Relaxed structures from a DFT study of the etch step (*O)3HfF + HF(g) → (*O)2HfF2···*OH (HF adding across the Hf-O back bond; Hf in place of the reacting Si atom) on α-cristobalite SiO2(101) with 4.9 single silanols per nm²

They can include metastable forms, forms that only their symmetry keeps from distorting, and reference structures, such as a clean host or a free molecule. Many lattices were held, and may come from another functional. Learned potentials proposed many of the starting structures, and made any amorphous part.

A slab (2 F, 16 H, 1 Hf, 63 O and 31 Si atoms), relaxed in r2SCAN+rVV10 with the first 40 atoms held:
113
Lattice="12.8567 0 0 -2.0524 12.6918 0 0 0 22.5" pbc="T T F"
H 7.08 2.814 6
H 3.353 5.987 6
H -0.375 9.16 6
H 8.755 12.333 6
H 1.73 0.184 6.474
H 10.859 3.357 6.474
H 7.132 6.53 6.474
H 3.405 9.703 6.474
O 5.86 1.102 7.332
O 2.133 4.275 7.332
O 11.262 7.448 7.332
O 7.535 10.621 7.332
Si 6.589 2.542 7.355
Si 2.862 5.715 7.355
Si -0.866 8.888 7.355
Si 8.264 12.061 7.355
Si 2.254 0.295 7.843
O 9.267 0.518 7.774
Si 11.383 3.467 7.843
O 5.539 3.691 7.774
Si 7.656 6.64 7.843
O 1.812 6.864 7.774
Si 3.929 9.813 7.843
O 10.941 10.037 7.774
O 0 2.816 7.898
O 9.129 5.989 7.898
O 5.402 9.162 7.898
O 1.675 12.335 7.898
Si 5.232 0.017 8.345
O 2.383 1.84 8.29
Si 1.505 3.19 8.345
O 11.512 5.013 8.29
Si 10.634 6.363 8.345
O 7.785 8.186 8.29
Si 6.907 9.536 8.345
O 4.058 11.358 8.29
O 7.806 2.577 8.414
O 4.078 5.75 8.414
O 0.351 8.923 8.414
O 9.481 12.096 8.414
Si 10.778 11.238 8.85
Si 9.106 1.719 8.854
O 10.408 2.675 8.865
Si 5.378 4.891 8.856
O 6.681 5.846 8.864
Si 1.65 8.066 8.854
O 2.956 9.019 8.867
O -0.774 12.191 8.866
O 5.246 0.638 9.834
O 1.551 3.871 9.806
O 10.672 7.021 9.817
O 6.896 10.158 9.836
O 10.55 10.669 10.344
O 8.933 1.147 10.362
O 5.199 4.301 10.353
O 1.451 7.505 10.356
Si 4.477 0.415 11.233
O 0.159 2.191 11.219
O 9.131 5.445 11.226
O 5.635 8.307 11.228
O 1.682 11.665 11.211
Si 0.898 3.631 11.254
Si 9.992 6.814 11.258
Si 6.255 9.801 11.272
O 3.41 1.613 11.46
O -0.147 4.814 11.587
O 9.026 8.06 11.591
O 5.118 10.866 11.704
Si 9.5 1.448 11.853
Si 5.683 4.421 11.896
Si 1.946 7.705 11.888
Si 11.063 10.881 11.864
O 10.957 0.791 12.082
O 9.651 3.033 12.116
O 7.184 3.852 12.101
O 3.419 7.086 12.085
O -0.354 10.186 12.062
O -1.588 12.445 12.215
Si 12.506 1.141 12.345
Si 8.709 4.33 12.329
O 2.05 9.269 12.288
O 5.544 0.5 12.447
O 2.059 3.675 12.385
O 5.739 5.956 12.38
O 11.148 6.786 12.391
Si 4.974 7.374 12.393
O 7.414 9.966 12.398
Si 1.17 10.623 12.353
Si 3.306 2.68 12.683
Si -0.381 5.929 12.741
O 4.662 3.551 12.805
O 0.896 6.916 12.838
Si 8.759 9.144 12.764
O 8.518 0.751 12.936
O 9.995 10.182 12.86
Hf 4.944 12.131 13.138
O -0.137 1.798 13.821
O 8.927 4.945 13.821
O 5.128 8.112 13.827
O 1.297 11.348 13.806
H 3.205 0.977 14.143
H 0.778 1.775 14.146
O 2.911 1.896 14.058
H 9.841 4.927 14.143
O -0.746 5.203 14.154
H 6.013 8.165 14.21
O 8.427 8.415 14.177
H 7.006 12.622 14.202
H -0.32 4.361 14.348
H 2.126 11.204 14.291
H 8.865 7.583 14.383
F 3.946 11.357 14.609
F 6.596 11.911 14.733

A slab (2 F, 16 H, 1 Hf, 63 O and 31 Si atoms), relaxed in r2SCAN+rVV10 with the first 40 atoms held:
113
Lattice="12.8567 0 0 -2.0524 12.6918 0 0 0 22.5" pbc="T T F"
H 7.08 2.814 6
H 3.353 5.987 6
H -0.375 9.16 6
H 8.755 12.333 6
H 1.73 0.184 6.474
H 10.859 3.357 6.474
H 7.132 6.53 6.474
H 3.405 9.703 6.474
O 5.86 1.102 7.332
O 2.133 4.275 7.332
O 11.262 7.448 7.332
O 7.535 10.621 7.332
Si 6.589 2.542 7.355
Si 2.862 5.715 7.355
Si -0.866 8.888 7.355
Si 8.264 12.061 7.355
Si 2.254 0.295 7.843
O 9.267 0.518 7.774
Si 11.383 3.467 7.843
O 5.539 3.691 7.774
Si 7.656 6.64 7.843
O 1.812 6.864 7.774
Si 3.929 9.813 7.843
O 10.941 10.037 7.774
O 0 2.816 7.898
O 9.129 5.989 7.898
O 5.402 9.162 7.898
O 1.675 12.335 7.898
Si 5.232 0.017 8.345
O 2.383 1.84 8.29
Si 1.505 3.19 8.345
O 11.512 5.013 8.29
Si 10.634 6.363 8.345
O 7.785 8.186 8.29
Si 6.907 9.536 8.345
O 4.058 11.358 8.29
O 7.806 2.577 8.414
O 4.078 5.75 8.414
O 0.351 8.923 8.414
O 9.481 12.096 8.414
Si 9.106 1.721 8.838
Si 10.773 11.237 8.846
O 10.409 2.674 8.869
Si 5.378 4.891 8.857
O 6.682 5.844 8.863
Si 1.651 8.065 8.856
O 2.955 9.02 8.865
O -0.774 12.186 8.867
O 5.271 0.624 9.846
O 1.548 3.87 9.806
O 10.685 7.019 9.816
O 6.91 10.162 9.836
O 8.936 1.134 10.345
O 10.486 10.668 10.328
O 5.206 4.293 10.351
O 1.465 7.498 10.357
O 0.194 2.167 11.224
O 9.157 5.429 11.218
O 5.667 8.325 11.243
O 1.721 11.657 11.219
Si 4.518 0.407 11.259
Si 0.915 3.617 11.261
Si 10.013 6.802 11.258
Si 6.297 9.819 11.29
O 3.443 1.609 11.46
O -0.143 4.783 11.609
O 9.039 8.034 11.6
Si 9.561 1.456 11.787
Si 11.065 10.844 11.825
O 5.196 10.893 11.755
Si 5.697 4.42 11.892
Si 1.965 7.703 11.889
O -0.351 10.134 11.892
O 10.986 0.781 12.071
O 9.675 3.025 12.103
O 7.201 3.844 12.089
O 3.447 7.103 12.085
O -1.568 12.404 12.192
Si 12.549 1.107 12.343
Si 8.724 4.324 12.32
O 2.037 9.264 12.297
Si 1.133 10.603 12.311
O 2.084 3.669 12.381
O 5.764 5.957 12.361
O 11.169 6.772 12.389
Si 5.005 7.382 12.395
O 7.472 9.961 12.405
O 5.54 0.498 12.514
Si 3.331 2.674 12.682
Si -0.361 5.918 12.748
O 4.681 3.556 12.809
O 0.926 6.889 12.835
Si 8.795 9.12 12.777
O 8.52 0.748 12.871
O 10.052 10.135 12.866
Hf 4.799 11.985 13.305
H 8.855 0.726 13.788
O -0.106 1.742 13.824
O 8.95 4.913 13.818
O 5.17 8.089 13.843
O 1.086 11.321 13.771
H 3.19 0.96 14.121
O 2.925 1.889 14.055
H 9.866 4.91 14.133
H 0.809 1.736 14.151
O -0.738 5.222 14.173
H 6.056 8.119 14.228
O 8.459 8.395 14.191
F 3.597 10.877 14.331
H 1.868 11.108 14.309
H -0.243 4.441 14.44
H 8.929 7.588 14.423
F 5.838 12.318 14.932

A slab (2 F, 16 H, 1 Hf, 63 O and 31 Si atoms), relaxed in r2SCAN+rVV10 with the first 40 atoms held:
113
Lattice="12.8567 0 0 -2.0524 12.6918 0 0 0 22.5" pbc="T T F"
H 7.08 2.814 6
H 3.353 5.987 6
H -0.375 9.16 6
H 8.755 12.333 6
H 1.73 0.184 6.474
H 10.859 3.357 6.474
H 7.132 6.53 6.474
H 3.405 9.703 6.474
O 5.86 1.102 7.332
O 2.133 4.275 7.332
O 11.262 7.448 7.332
O 7.535 10.621 7.332
Si 6.589 2.542 7.355
Si 2.862 5.715 7.355
Si -0.866 8.888 7.355
Si 8.264 12.061 7.355
Si 2.254 0.295 7.843
O 9.267 0.518 7.774
Si 11.383 3.467 7.843
O 5.539 3.691 7.774
Si 7.656 6.64 7.843
O 1.812 6.864 7.774
Si 3.929 9.813 7.843
O 10.941 10.037 7.774
O 0 2.816 7.898
O 9.129 5.989 7.898
O 5.402 9.162 7.898
O 1.675 12.335 7.898
Si 5.232 0.017 8.345
O 2.383 1.84 8.29
Si 1.505 3.19 8.345
O 11.512 5.013 8.29
Si 10.634 6.363 8.345
O 7.785 8.186 8.29
Si 6.907 9.536 8.345
O 4.058 11.358 8.29
O 7.806 2.577 8.414
O 4.078 5.75 8.414
O 0.351 8.923 8.414
O 9.481 12.096 8.414
Si 5.38 4.893 8.846
Si 1.653 8.066 8.848
Si 9.107 1.716 8.861
O 10.408 2.677 8.862
O 6.68 5.851 8.867
O 2.954 9.022 8.869
Si 10.776 11.238 8.852
O -0.774 12.188 8.867
O 5.223 0.623 9.842
O 1.54 3.862 9.811
O 10.684 7.017 9.816
O 6.883 10.196 9.818
O 5.198 4.308 10.342
O 1.484 7.478 10.349
O 10.546 10.658 10.345
O 8.936 1.155 10.366
Si 4.446 0.448 11.245
O 0.169 2.153 11.228
O 9.166 5.385 11.197
Si 9.986 6.779 11.243
O 5.526 8.424 11.177
Si 6.183 9.932 11.249
O 1.588 11.722 11.242
Si 0.879 3.606 11.255
O 3.414 1.69 11.436
O 8.979 8 11.549
O -0.179 4.786 11.578
O 5.103 10.998 11.714
Si 9.468 1.398 11.885
Si 5.689 4.455 11.875
Si 1.921 7.704 11.888
Si 11.025 10.841 11.879
O 10.945 0.774 12.08
O 7.175 3.882 12.109
O -0.389 10.146 12.097
O 9.619 2.987 12.185
O 3.408 7.128 12.192
Si 8.716 4.31 12.333
O 5.767 6.021 12.297
Si 4.979 7.412 12.297
O 2.014 9.272 12.262
Si 1.134 10.628 12.34
O -1.63 12.398 12.26
Si 12.488 1.114 12.359
O 2.028 3.691 12.398
O 11.132 6.775 12.389
O 7.372 9.944 12.367
O 5.455 0.521 12.49
Si 3.31 2.737 12.676
Si -0.403 5.904 12.731
Si 8.693 9.093 12.707
O 4.641 3.651 12.8
O 0.872 6.903 12.825
O 9.957 10.094 12.849
O 8.479 0.685 12.921
Hf 4.888 12.257 13.29
O -0.132 1.792 13.823
O 8.921 5.005 13.797
O 5.342 8.121 13.786
O 1.385 11.342 13.787
H 6.293 8.052 14.033
H 5.016 9.321 14.041
H 0.783 1.748 14.145
O 2.954 1.972 14.068
O 8.278 8.302 14.085
H 9.815 4.933 14.161
O -0.741 5.181 14.15
H 3.516 1.226 14.314
H -0.361 4.308 14.305
H 8.711 7.457 14.262
F 4.789 10.348 14.315
H 1.329 10.796 14.576
F 6.573 0.075 15.117

A slab (2 F, 16 H, 1 Hf, 63 O and 31 Si atoms), relaxed in r2SCAN+rVV10 with the first 40 atoms held:
113
Lattice="12.8567 0 0 -2.0524 12.6918 0 0 0 22.5" pbc="T T F"
H 7.08 2.814 6
H 3.353 5.987 6
H -0.375 9.16 6
H 8.755 12.333 6
H 1.73 0.184 6.474
H 10.859 3.357 6.474
H 7.132 6.53 6.474
H 3.405 9.703 6.474
O 5.86 1.102 7.332
O 2.133 4.275 7.332
O 11.262 7.448 7.332
O 7.535 10.621 7.332
Si 6.589 2.542 7.355
Si 2.862 5.715 7.355
Si -0.866 8.888 7.355
Si 8.264 12.061 7.355
Si 2.254 0.295 7.843
O 9.267 0.518 7.774
Si 11.383 3.467 7.843
O 5.539 3.691 7.774
Si 7.656 6.64 7.843
O 1.812 6.864 7.774
Si 3.929 9.813 7.843
O 10.941 10.037 7.774
O 0 2.816 7.898
O 9.129 5.989 7.898
O 5.402 9.162 7.898
O 1.675 12.335 7.898
Si 5.232 0.017 8.345
O 2.383 1.84 8.29
Si 1.505 3.19 8.345
O 11.512 5.013 8.29
Si 10.634 6.363 8.345
O 7.785 8.186 8.29
Si 6.907 9.536 8.345
O 4.058 11.358 8.29
O 7.806 2.577 8.414
O 4.078 5.75 8.414
O 0.351 8.923 8.414
O 9.481 12.096 8.414
Si 5.383 4.895 8.844
Si 1.649 8.065 8.849
Si 9.101 1.716 8.857
O 10.411 2.667 8.864
O 6.682 5.853 8.864
O 2.953 9.02 8.869
Si 10.776 11.238 8.851
O -0.776 12.192 8.868
O 5.224 0.646 9.822
O 1.577 3.806 9.846
O 10.709 7.038 9.805
O 6.89 10.166 9.838
O 5.228 4.301 10.337
O 1.436 7.478 10.339
O 10.547 10.665 10.345
O 8.888 1.158 10.361
Si 4.449 0.391 11.206
O 9.257 5.361 11.163
Si 10.049 6.768 11.243
O 1.6 11.667 11.166
O 0.224 2.129 11.314
Si 0.977 3.558 11.321
O 5.572 8.421 11.275
Si 6.27 9.887 11.31
O 3.411 1.621 11.458
O 9.029 7.958 11.6
O -0.055 4.752 11.659
Si 9.509 1.395 11.843
O 5.235 11.017 11.789
O 10.958 0.676 11.915
Si 5.772 4.48 11.85
Si 1.973 7.668 11.854
Si 11.066 10.806 11.869
O 3.436 7.018 12.014
O -0.346 10.101 12.023
O 9.721 2.976 12.136
O 7.258 3.88 12.056
O 2.085 9.241 12.233
Si 12.466 1.047 12.336
Si 8.8 4.293 12.295
O 5.825 6.024 12.297
Si 1.175 10.573 12.28
O -1.599 12.359 12.298
O 5.48 0.433 12.414
O 11.21 6.746 12.369
Si 4.967 7.395 12.376
O 7.47 9.913 12.406
O 2.12 3.575 12.488
Si 3.46 2.682 12.684
O 4.757 3.624 12.775
Si -0.324 5.907 12.762
O 0.942 6.909 12.848
Si 8.778 9.046 12.772
O 10.034 10.067 12.866
O 8.566 0.759 12.977
Hf 4.977 12.297 13.242
O 1.372 11.319 13.728
O -0.272 1.739 13.813
O 9.002 4.97 13.767
O 4.984 8.025 13.863
H 3.052 1.025 14.149
O 3.552 1.854 14.116
H 9.906 4.945 14.114
O -0.696 5.227 14.198
H 8.696 7.364 14.248
O 8.497 8.306 14.189
H 5.803 8.37 14.235
H -0.218 4.424 14.433
H 5.101 1.371 14.516
H 1.486 10.749 14.494
H 12.259 1.231 14.562
F 5.956 1.023 14.826
F 5.006 11.166 14.791

A slab (2 F, 16 H, 1 Hf, 63 O and 31 Si atoms), relaxed in r2SCAN+rVV10 with the first 40 atoms held:
113
Lattice="12.8567 0 0 -2.0524 12.6918 0 0 0 22.5" pbc="T T F"
H 7.08 2.814 6
H 3.353 5.987 6
H -0.375 9.16 6
H 8.755 12.333 6
H 1.73 0.184 6.474
H 10.859 3.357 6.474
H 7.132 6.53 6.474
H 3.405 9.703 6.474
O 5.86 1.102 7.332
O 2.133 4.275 7.332
O 11.262 7.448 7.332
O 7.535 10.621 7.332
Si 6.589 2.542 7.355
Si 2.862 5.715 7.355
Si -0.866 8.888 7.355
Si 8.264 12.061 7.355
Si 2.254 0.295 7.843
O 9.267 0.518 7.774
Si 11.383 3.467 7.843
O 5.539 3.691 7.774
Si 7.656 6.64 7.843
O 1.812 6.864 7.774
Si 3.929 9.813 7.843
O 10.941 10.037 7.774
O 0 2.816 7.898
O 9.129 5.989 7.898
O 5.402 9.162 7.898
O 1.675 12.335 7.898
Si 5.232 0.017 8.345
O 2.383 1.84 8.29
Si 1.505 3.19 8.345
O 11.512 5.013 8.29
Si 10.634 6.363 8.345
O 7.785 8.186 8.29
Si 6.907 9.536 8.345
O 4.058 11.358 8.29
O 7.806 2.577 8.414
O 4.078 5.75 8.414
O 0.351 8.923 8.414
O 9.481 12.096 8.414
Si 9.106 1.719 8.864
O 10.408 2.676 8.862
Si 5.378 4.891 8.855
O 6.68 5.848 8.863
Si 1.648 8.066 8.853
O 2.958 9.015 8.867
Si 10.78 11.239 8.851
O -0.774 12.192 8.866
O 5.231 0.643 9.827
O 1.538 3.862 9.809
O 10.705 7.021 9.81
O 6.898 10.129 9.861
O 10.556 10.674 10.348
O 8.939 1.175 10.38
O 5.191 4.314 10.353
O 1.426 7.507 10.351
Si 4.448 0.421 11.22
O 0.105 2.193 11.221
Si 0.865 3.622 11.249
O 9.1 5.445 11.168
Si 9.989 6.792 11.223
O 5.571 8.323 11.249
O 1.648 11.669 11.191
Si 6.215 9.801 11.283
O 3.377 1.624 11.43
O 9.014 8.049 11.507
O -0.169 4.822 11.567
O 5.181 10.913 11.789
Si 9.451 1.49 11.897
Si 5.656 4.431 11.901
Si 1.903 7.709 11.886
Si 11.052 10.895 11.874
O 10.898 0.814 12.145
O 9.646 3.082 12.132
O 7.162 3.882 12.112
O 3.368 7.068 12.081
O -0.366 10.212 12.102
O -1.65 12.457 12.24
Si 8.688 4.365 12.311
O 2.03 9.273 12.28
O 5.494 0.497 12.432
Si 12.453 1.162 12.371
O 2.023 3.667 12.384
O 5.703 5.968 12.395
O 11.106 6.767 12.39
Si 4.913 7.371 12.403
O 7.416 9.866 12.45
Si 1.168 10.64 12.359
Si 3.277 2.676 12.665
Si -0.412 5.917 12.736
Si 8.823 9.047 12.75
O 4.629 3.558 12.793
O 0.844 6.931 12.835
O 9.982 10.156 12.848
O 8.402 0.889 12.952
Hf 4.955 12.247 13.208
H 6.955 10.515 13.54
O -0.14 1.844 13.826
O 8.909 5.067 13.772
O 5.04 8.116 13.838
O 1.314 11.366 13.806
O 2.889 1.893 14.042
H 0.781 1.801 14.133
H 9.806 4.98 14.13
O -0.764 5.17 14.139
O 8.562 8.269 14.142
H 3.231 0.995 14.155
H 8.764 7.324 14.189
H -0.385 4.295 14.29
H 5.858 8.031 14.338
F 6.474 11.057 14.275
H 2.159 11.332 14.284
F 3.928 11.805 14.804

A slab (2 F, 16 H, 1 Hf, 63 O and 31 Si atoms), relaxed in r2SCAN+rVV10 with the first 40 atoms held:
113
Lattice="12.8567 0 0 -2.0524 12.6918 0 0 0 22.5" pbc="T T F"
H 7.08 2.814 6
H 3.353 5.987 6
H -0.375 9.16 6
H 8.755 12.333 6
H 1.73 0.184 6.474
H 10.859 3.357 6.474
H 7.132 6.53 6.474
H 3.405 9.703 6.474
O 5.86 1.102 7.332
O 2.133 4.275 7.332
O 11.262 7.448 7.332
O 7.535 10.621 7.332
Si 6.589 2.542 7.355
Si 2.862 5.715 7.355
Si -0.866 8.888 7.355
Si 8.264 12.061 7.355
Si 2.254 0.294 7.843
O 9.266 0.518 7.774
Si 11.383 3.467 7.843
O 5.539 3.691 7.774
Si 7.656 6.64 7.843
O 1.812 6.864 7.774
Si 3.929 9.813 7.843
O 10.942 10.037 7.774
O 0 2.816 7.898
O 9.129 5.989 7.898
O 5.402 9.162 7.898
O 1.675 12.335 7.898
Si 5.232 0.017 8.345
O 2.383 1.84 8.29
Si 1.505 3.19 8.345
O 11.512 5.013 8.29
Si 10.634 6.363 8.345
O 7.785 8.186 8.29
Si 6.907 9.536 8.345
O 4.058 11.358 8.29
O 7.806 2.577 8.414
O 4.078 5.75 8.414
O 0.351 8.923 8.414
O 9.48 12.096 8.414
Si 5.378 4.892 8.85
Si 10.78 11.238 8.85
Si 9.106 1.716 8.86
O 10.408 2.67 8.867
O 6.676 5.855 8.864
Si 1.65 8.064 8.851
O 2.953 9.026 8.867
O -0.772 12.191 8.864
O 1.556 3.892 9.795
O 10.636 7.038 9.812
O 6.918 10.164 9.833
O 5.271 0.601 9.855
O 5.2 4.286 10.331
O 1.457 7.478 10.342
O 10.567 10.662 10.34
O 8.918 1.103 10.355
H 5.355 11.906 10.779
O 0.177 2.216 11.2
Si 0.896 3.663 11.245
Si 4.481 0.466 11.266
O 9.134 5.482 11.272
Si 9.977 6.859 11.275
Si 6.29 9.949 11.298
O 1.635 11.742 11.258
O 5.416 8.604 11.374
O 3.48 1.723 11.463
O 5.314 11.286 11.525
O -0.15 4.847 11.57
O 9.007 8.107 11.615
Si 9.515 1.438 11.851
Si 5.708 4.509 11.855
Si 1.948 7.694 11.871
Si 11.086 10.895 11.856
O 10.986 0.797 12.016
O 9.644 3.035 12.033
O 7.179 3.888 12.079
O 3.412 7.063 12.101
O -0.34 10.173 12.068
O 5.803 6.085 12.19
O 2.07 9.274 12.216
O -1.547 12.464 12.169
Si 12.527 1.15 12.313
Si 8.715 4.326 12.334
Si 1.187 10.621 12.337
O 2.049 3.722 12.38
O 11.163 6.839 12.372
Si 4.953 7.434 12.423
O 7.426 10.018 12.425
O 5.528 0.507 12.482
Si 3.343 2.799 12.683
Si -0.391 5.957 12.732
O 4.662 3.723 12.808
O 0.89 6.945 12.839
Si 8.782 9.194 12.807
O 8.557 0.767 12.948
O 10.018 10.23 12.863
Hf 4.94 12.463 13.507
O -0.122 1.794 13.793
O 1.437 11.309 13.796
O 8.882 4.846 13.855
O 5.258 7.911 13.935
H 0.782 1.751 14.141
O 2.98 2.05 14.082
O -0.751 5.23 14.14
H 5.097 8.846 14.146
F 4.965 10.591 14.073
H 9.775 5.023 14.18
H -0.353 4.372 14.326
O 8.643 8.522 14.263
H 3.599 1.394 14.422
H 7.852 8.003 14.446
H 1.333 10.754 14.574
F 6.574 0.526 15.204
